Relaxed structures from a DFT study of an O vacancy near the interface of amorphous Al2O3 on β-Ga2O3(-201)

They can include metastable forms and reference structures, such as a clean host or a free molecule. Learned potentials proposed many of the starting structures, and made any amorphous part.

A reaction's end (Al48Ga60H2O161, charge +2), relaxed in HSE06:
271
Lattice="10.5862 0 0 0.3246 10.5813 0 0 0 25.3893" pbc="T T T"
Al 0.463 9.939 0.028
Ga 5.973 8.688 0.118
Ga 3.68 6.663 0.215
Ga 7.836 0.148 0.425
Ga 9.881 2.257 0.352
Ga 1.69 4.241 0.433
O 3.375 4.862 0.82
O 5.448 6.95 0.778
O 7.604 9.084 1.036
O 0.992 2.677 1.081
O 0.399 5.519 1.069
O 4.766 9.957 1.107
O 9.595 0.472 1.179
O 3.889 1.915 1.237
O 6.213 4.015 1.15
O 8.395 6.137 1.164
O 6.654 1.434 1.262
O 2.617 7.691 1.294
O 10.49 8.496 1.316
O 1.849 10.432 1.321
O 8.83 3.384 1.423
Ga 6.46 5.89 2.001
Ga 4.343 3.765 2.072
Ga 2.08 1.607 2.226
Ga 1.04 7.19 2.236
Ga 8.694 8.03 2.178
Ga 3.218 9.282 2.151
Ga 5.074 0.797 2.404
Ga 7.276 2.902 2.464
Ga 9.387 4.948 2.466
Ga 10.848 10.114 2.624
O 4.943 5.314 3.115
O 7.122 7.364 3.147
O 2.769 3.214 3.163
O 3.322 0.392 3.296
O 5.512 2.529 3.33
O 9.898 6.716 3.258
O 7.673 4.639 3.352
O 2.07 6.039 3.439
O 4.284 8.199 3.426
O 1.488 8.834 3.408
O 0.629 1.081 3.488
O 9.261 9.456 3.452
O 6.452 10.269 3.522
O 8.32 1.782 3.617
O 10.52 3.941 3.585
Ga 3.787 6.5 3.928
Ga 5.99 8.543 3.989
Ga 7.798 0.11 4.141
Ga 10.012 2.271 4.137
Ga 1.661 4.361 4.055
Ga 3.207 0.517 5.142
Ga 9.767 6.877 5.118
Ga 5.393 2.646 5.176
Ga 7.576 4.765 5.186
Ga 1.394 8.948 5.236
O 4.896 0.97 5.736
O 9.267 5.214 5.745
O 7.075 3.095 5.773
O 0.85 7.284 5.757
O 3.067 9.441 5.768
O 1.503 4.479 5.936
O 3.676 6.6 5.858
O 8.629 8.054 5.947
O 5.873 8.707 5.889
O 7.703 0.263 5.995
O 2.084 1.697 5.991
O 9.894 2.388 6.001
O 4.242 3.825 5.962
O 6.434 5.946 5.967
O 10.817 10.153 6.003
Ga 4.854 5.386 6.913
Ga 1.907 6.23 6.94
Ga 7.065 7.5 6.923
Ga 4.11 8.346 6.918
Ga 0.519 1.126 6.972
Ga 8.124 2.021 6.992
Ga 2.689 3.246 6.958
Ga 10.31 4.14 6.973
Ga 9.248 9.582 6.965
Ga 6.269 10.482 6.955
O 9.335 0.782 8.005
O 6.565 1.444 8.014
O 0.94 2.904 8.018
O 8.749 3.568 8.014
O 3.103 5.021 7.985
O 0.361 5.653 8.018
O 5.282 7.125 7.966
O 2.541 7.772 7.962
O 7.47 9.239 7.979
O 4.733 9.883 7.982
O 3.708 2.199 8.244
O 5.87 4.339 8.232
O 8.091 6.461 8.21
O 10.269 8.535 8.243
O 1.533 0.076 8.262
Ga 3.25 0.494 8.734
Ga 5.404 2.644 8.743
Ga 7.578 4.786 8.687
Ga 9.791 6.852 8.777
Ga 1.392 8.952 8.755
Ga 9.241 0.89 9.839
Ga 2.963 5.165 9.824
Ga 5.171 7.275 9.808
Ga 7.363 9.368 9.823
Ga 0.854 3.027 9.86
O 4.641 5.612 10.439
O 6.855 7.702 10.418
O 9.038 9.817 10.433
O 0.308 1.384 10.481
O 2.538 3.493 10.486
O 3.138 0.623 10.621
O 5.304 2.779 10.643
O 7.495 4.915 10.585
O 4.01 8.428 10.631
O 1.258 9.078 10.633
O 6.204 10.572 10.614
O 8.112 2.093 10.677
O 10.285 4.194 10.707
O 1.831 6.332 10.683
O 9.674 6.97 10.664
Ga 8.657 3.707 11.533
Ga 5.765 4.567 11.515
Ga 1.377 0.244 11.604
Ga 6.521 1.501 11.602
Ga 3.575 2.341 11.631
Ga 10.096 8.724 11.645
Ga 4.657 9.962 11.613
Ga 0.292 5.766 11.711
Ga 7.905 6.669 11.679
Ga 2.466 7.858 11.667
O 2.004 1.797 12.636
O 6.944 3.329 12.639
O 10.712 10.3 12.616
O 4.712 1.159 12.727
O 6.339 6.047 12.657
O 8.538 8.181 12.67
O 2.856 9.586 12.664
O 9.127 5.395 12.758
O 0.678 7.533 12.803
O 5.693 8.908 12.819
O 7.513 0.457 12.856
O 4.367 3.878 12.903
O 1.388 4.662 12.872
O 9.649 2.675 13.041
O 3.494 6.808 12.95
Ga 9.208 0.815 13.391
Ga 5.192 7.267 13.446
Ga 7.362 9.349 13.424
Ga 0.955 3.004 13.455
Ga 3.039 5.144 13.529
H 9.224 3.145 13.804
Al 5.891 3.427 14.039
Al 2.729 9.692 14.432
Al 4.568 1.113 14.563
Al 9.149 5.585 14.563
Al 0.538 7.668 14.627
O 6.129 1.868 14.897
O 4.381 10.073 14.915
H 8.849 3.986 15.001
O 1.257 0.23 15.146
O 10.761 6.005 15.125
O 9.078 1.01 15.193
O 5.484 4.621 15.244
O 2.132 8.222 15.192
O 7.243 9.535 15.25
O 0.716 2.868 15.25
O 2.799 5.005 15.31
O 7.97 6.662 15.29
O 5.34 7.398 15.291
O 3.47 2.296 15.378
O 9.938 8.78 15.41
Al 6.393 6.082 15.918
Al 1.835 1.66 16.041
Al 7.244 0.816 16.082
Al 3.961 3.895 16.217
Al 5.535 9.07 16.159
Al 10.453 10.354 16.214
Al 9.729 2.692 16.351
Al 1.338 5.191 16.504
Al 8.409 8.344 16.453
O 5.562 0.212 16.948
O 7.965 2.445 16.875
Al 2.322 8.323 17.011
O 0.093 1.353 17.166
O 10.484 4.168 17.214
O 8.658 10.31 17.234
O 6.724 8.134 17.345
O 3.938 9.059 17.264
O 6.927 5.268 17.364
O 1.467 6.802 17.362
O 2.629 4.211 17.505
O 1.002 9.465 17.465
O 2.572 1.016 17.566
O 5.067 3.542 17.693
O 9.275 7.226 17.699
Al 4.079 0.148 17.92
Al 6.967 3.443 18.035
Al 1.06 0.406 18.336
Al 8.194 5.96 18.362
Al 0.306 7.434 18.716
Al 3.809 4.136 18.795
Al 7.788 0.492 18.876
Al 10.2 4.122 18.965
O 8.449 4.266 18.952
O 6.654 1.909 19.078
Al 6.604 8.262 19.139
O 4.398 0.446 19.649
O 10.672 5.764 19.568
O 2.097 7.915 19.612
O 4.171 5.589 19.688
O 7.462 6.798 19.724
O 4.905 8.352 19.72
O 7.54 9.61 19.729
O 9.151 0.675 19.903
O 0.452 2.875 19.867
O 10.296 8.593 19.935
O 1.171 0.166 19.992
O 3.478 2.927 20.02
Al 3.593 7.195 20.156
Al 5.247 2.07 20.255
Al 1.927 3.065 20.837
Al 4.417 9.731 20.806
Al 10.524 1.268 20.94
O 5.814 3.719 20.937
Al 1.228 9.094 20.877
Al 9.063 9.589 20.908
Al 0.317 5.826 21.323
Al 5.032 5.302 21.35
Al 7.981 6.486 21.404
O 1.658 4.665 21.667
O 9.235 5.227 21.833
O 4.089 6.862 21.825
O 2.921 9.418 21.769
O 5.435 1.468 21.944
O 8.651 8.017 21.93
O 10.598 10.228 21.939
O 1.551 1.824 21.967
O 0.911 7.331 22.001
O 6.405 6.239 22.081
O 5.545 9.32 22.085
O 9.484 2.199 22.246
O 8.149 10.53 22.333
Al 5.607 3.123 22.747
O 4.286 4.389 22.746
Al 6.164 0.064 22.756
Al 5.485 7.648 22.835
Al 8.886 3.726 22.908
Al 9.257 0.644 23.236
Al 2.652 4.76 23.166
O 7.185 3.689 23.478
Al 3.108 9.41 23.564
Al 1.732 1.721 23.69
Al 0.985 7.372 23.739
Al 8.628 8.293 23.679
O 6.92 7.969 23.99
O 3.051 0.533 24.1
O 2.055 3.412 24.145
O 2.2 6.133 24.211
O 9.871 7.04 24.237
O 4.271 8.163 24.194
O 1.53 8.952 24.267
O 0.234 1.028 24.368
O 5.268 2.406 24.391
O 9.74 4.148 24.414
O 9.414 9.725 24.414
O 6.192 10.496 24.504
O 8.259 1.67 24.684
Al 4.487 0.97 25.142
Al 6.812 2.871 25.134
Al 9.584 5.66 25.295

A reaction's end (Al48Ga60H2O161, charge +2), relaxed in HSE06:
271
Lattice="10.5862 0 0 0.3246 10.5813 0 0 0 25.3893" pbc="T T T"
Al 0.465 9.935 0.025
Ga 5.974 8.686 0.119
Ga 3.679 6.66 0.212
Ga 7.836 0.145 0.423
Ga 9.882 2.25 0.354
Ga 1.69 4.237 0.43
O 3.375 4.858 0.813
O 5.449 6.945 0.773
O 7.606 9.079 1.033
O 0.994 2.671 1.076
O 0.402 5.516 1.068
O 4.767 9.952 1.104
O 9.597 0.466 1.177
O 3.89 1.91 1.234
O 6.214 4.013 1.151
O 8.398 6.135 1.163
O 6.656 1.431 1.262
O 2.618 7.686 1.292
O 10.492 8.49 1.314
O 1.851 10.425 1.317
O 8.829 3.38 1.419
Ga 6.459 5.886 2
Ga 4.343 3.761 2.07
Ga 2.081 1.6 2.223
Ga 1.042 7.184 2.236
Ga 8.695 8.024 2.177
Ga 3.22 9.275 2.151
Ga 5.076 0.791 2.403
Ga 7.277 2.896 2.466
Ga 9.388 4.941 2.466
Ga 10.849 10.105 2.622
O 4.944 5.309 3.112
O 7.123 7.358 3.146
O 2.769 3.208 3.157
O 3.324 0.384 3.293
O 5.514 2.521 3.33
O 9.901 6.708 3.259
O 7.675 4.631 3.354
O 2.072 6.032 3.439
O 4.287 8.191 3.426
O 1.49 8.827 3.408
O 0.631 1.073 3.482
O 9.262 9.447 3.452
O 6.454 10.26 3.52
O 8.324 1.772 3.614
O 10.52 3.93 3.584
Ga 3.788 6.493 3.932
Ga 5.992 8.535 3.992
Ga 7.8 0.101 4.142
Ga 10.015 2.259 4.139
Ga 1.662 4.352 4.053
Ga 3.211 0.503 5.141
Ga 9.773 6.864 5.12
Ga 5.398 2.631 5.178
Ga 7.582 4.748 5.191
Ga 1.399 8.939 5.237
O 4.901 0.953 5.732
O 9.274 5.201 5.746
O 7.081 3.076 5.771
O 0.857 7.274 5.758
O 3.075 9.426 5.765
O 1.508 4.468 5.934
O 3.684 6.589 5.862
O 5.88 8.693 5.895
O 7.707 0.245 5.997
O 2.086 1.685 5.982
O 9.897 2.364 6.002
O 4.248 3.811 5.96
O 6.442 5.93 5.975
O 8.639 8.035 5.964
O 10.821 10.143 6.004
Ga 4.862 5.367 6.918
Ga 1.916 6.219 6.939
Ga 7.071 7.482 6.933
Ga 4.114 8.336 6.924
Ga 0.527 1.112 6.977
Ga 8.128 1.999 6.998
Ga 2.695 3.228 6.954
Ga 10.319 4.122 6.97
Ga 9.255 9.574 6.97
Ga 6.268 10.468 6.956
O 9.329 0.75 8.024
O 6.563 1.427 8.011
O 0.946 2.886 8.008
O 8.759 3.545 8
O 3.11 5.007 7.981
O 0.367 5.644 8.013
O 5.289 7.114 7.975
O 2.548 7.759 7.968
O 7.475 9.224 7.988
O 4.736 9.87 7.989
O 3.711 2.182 8.241
O 5.878 4.318 8.234
O 8.092 6.44 8.233
O 1.549 0.059 8.251
O 10.278 8.534 8.254
Ga 7.593 4.748 8.694
Ga 3.256 0.482 8.754
Ga 5.405 2.625 8.752
Ga 9.799 6.847 8.762
Ga 1.404 8.945 8.765
Ga 2.965 5.145 9.819
Ga 5.165 7.261 9.814
Ga 7.355 9.366 9.824
Ga 9.232 0.848 9.867
Ga 0.842 3 9.852
O 4.643 5.596 10.439
O 6.858 7.698 10.432
O 0.317 1.344 10.453
O 2.525 3.48 10.48
O 9.024 9.765 10.497
O 3.137 0.614 10.638
O 5.283 2.759 10.645
O 10.259 4.187 10.642
O 7.503 4.86 10.584
O 1.276 9.075 10.643
O 6.195 10.557 10.616
O 8.08 2.052 10.662
O 1.835 6.33 10.668
O 9.68 6.992 10.662
O 4.024 8.418 10.652
Ga 5.764 4.525 11.501
Ga 1.368 0.26 11.646
Ga 6.514 1.475 11.627
Ga 3.552 2.333 11.648
Ga 8.694 3.616 11.616
Ga 0.3 5.711 11.641
Ga 7.892 6.578 11.558
Ga 4.664 9.955 11.639
Ga 2.473 7.853 11.678
Ga 10.152 8.71 11.67
O 6.912 3.302 12.631
O 10.697 10.292 12.642
O 4.72 1.148 12.735
O 1.99 1.813 12.659
O 9.107 5.406 12.671
O 6.346 6.021 12.652
O 2.881 9.59 12.685
O 1.356 4.659 12.844
O 0.72 7.576 12.818
O 5.746 8.879 12.821
O 7.534 0.388 12.854
O 9.664 2.642 12.941
O 4.347 3.871 12.906
O 3.495 6.791 12.948
O 8.605 7.949 12.909
Ga 9.212 0.915 13.369
Ga 0.818 3.009 13.414
Ga 5.195 7.246 13.444
Ga 3.001 5.124 13.505
Ga 7.41 9.297 13.466
Al 5.877 3.46 14.036
Al 9.08 6.396 14.14
Al 2.775 9.722 14.45
Al 4.593 1.141 14.569
H 8.747 3.93 14.59
Al 0.65 7.74 14.664
O 6.145 1.905 14.9
O 4.418 10.104 14.928
O 10.62 6.139 15.006
O 1.279 0.239 15.154
O 9.096 1.022 15.206
O 0.702 2.879 15.247
O 5.456 4.666 15.235
O 2.222 8.251 15.232
H 8.483 4.188 15.25
O 2.74 5.019 15.29
O 7.885 6.815 15.311
O 5.292 7.428 15.298
O 7.25 9.568 15.274
O 3.486 2.323 15.375
O 9.963 8.805 15.406
Al 6.36 6.133 15.931
Al 1.855 1.691 16.019
Al 7.26 0.835 16.074
Al 3.94 3.932 16.205
Al 5.532 9.097 16.17
Al 10.491 10.369 16.192
Al 9.754 2.634 16.345
Al 1.29 5.189 16.475
Al 8.394 8.414 16.497
O 7.98 2.472 16.863
O 5.575 0.248 16.955
Al 2.349 8.326 17.067
O 0.104 1.346 17.18
O 10.45 4.176 17.181
O 8.653 10.316 17.246
O 6.943 5.28 17.331
O 1.423 6.81 17.312
O 3.953 9.093 17.291
O 6.699 8.16 17.364
O 2.613 4.236 17.496
O 1.017 9.471 17.465
O 2.585 1.047 17.558
O 5.061 3.576 17.682
O 9.257 7.264 17.706
Al 4.093 0.186 17.922
Al 6.967 3.461 18.024
Al 1.086 0.411 18.329
Al 8.191 5.978 18.349
Al 0.284 7.448 18.693
Al 3.797 4.152 18.785
Al 7.777 0.5 18.88
Al 10.189 4.132 18.943
O 8.44 4.285 18.947
O 6.651 1.928 19.068
Al 6.591 8.272 19.153
O 10.668 5.775 19.548
O 2.106 7.927 19.556
O 4.4 0.464 19.655
O 4.164 5.601 19.684
O 7.451 6.802 19.718
O 4.899 8.361 19.734
O 7.532 9.619 19.737
O 9.14 0.683 19.908
O 0.444 2.889 19.853
O 10.298 8.602 19.928
O 1.17 0.177 19.986
O 3.474 2.941 20.011
Al 3.587 7.206 20.159
Al 5.248 2.088 20.255
Al 1.921 3.074 20.825
Al 4.415 9.745 20.807
Al 10.517 1.276 20.934
O 5.812 3.73 20.937
Al 1.224 9.105 20.866
Al 9.061 9.596 20.908
Al 5.025 5.309 21.348
Al 0.312 5.831 21.306
Al 7.976 6.489 21.397
O 1.653 4.671 21.657
O 9.233 5.232 21.823
O 4.079 6.866 21.826
O 2.915 9.416 21.757
O 5.441 1.479 21.943
O 8.65 8.018 21.922
O 10.598 10.234 21.933
O 1.547 1.833 21.957
O 0.919 7.335 21.98
O 6.398 6.248 22.076
O 5.535 9.333 22.092
O 9.483 2.204 22.244
O 8.149 10.53 22.335
Al 5.608 3.131 22.75
O 4.282 4.393 22.743
Al 6.164 0.072 22.757
Al 5.481 7.655 22.834
Al 8.886 3.732 22.906
Al 9.258 0.647 23.235
Al 2.646 4.762 23.16
O 7.187 3.694 23.479
Al 3.108 9.411 23.557
Al 1.73 1.723 23.681
Al 0.985 7.374 23.723
Al 8.627 8.295 23.673
O 6.919 7.973 23.985
O 3.053 0.535 24.09
O 2.052 3.413 24.139
O 2.197 6.136 24.202
O 9.874 7.042 24.226
O 4.269 8.164 24.192
O 1.53 8.952 24.257
O 0.235 1.027 24.363
O 5.271 2.409 24.391
O 9.742 4.155 24.408
O 9.416 9.724 24.41
O 6.194 10.499 24.505
O 8.261 1.67 24.682
Al 4.487 0.971 25.139
Al 6.816 2.872 25.135
Al 9.589 5.664 25.292
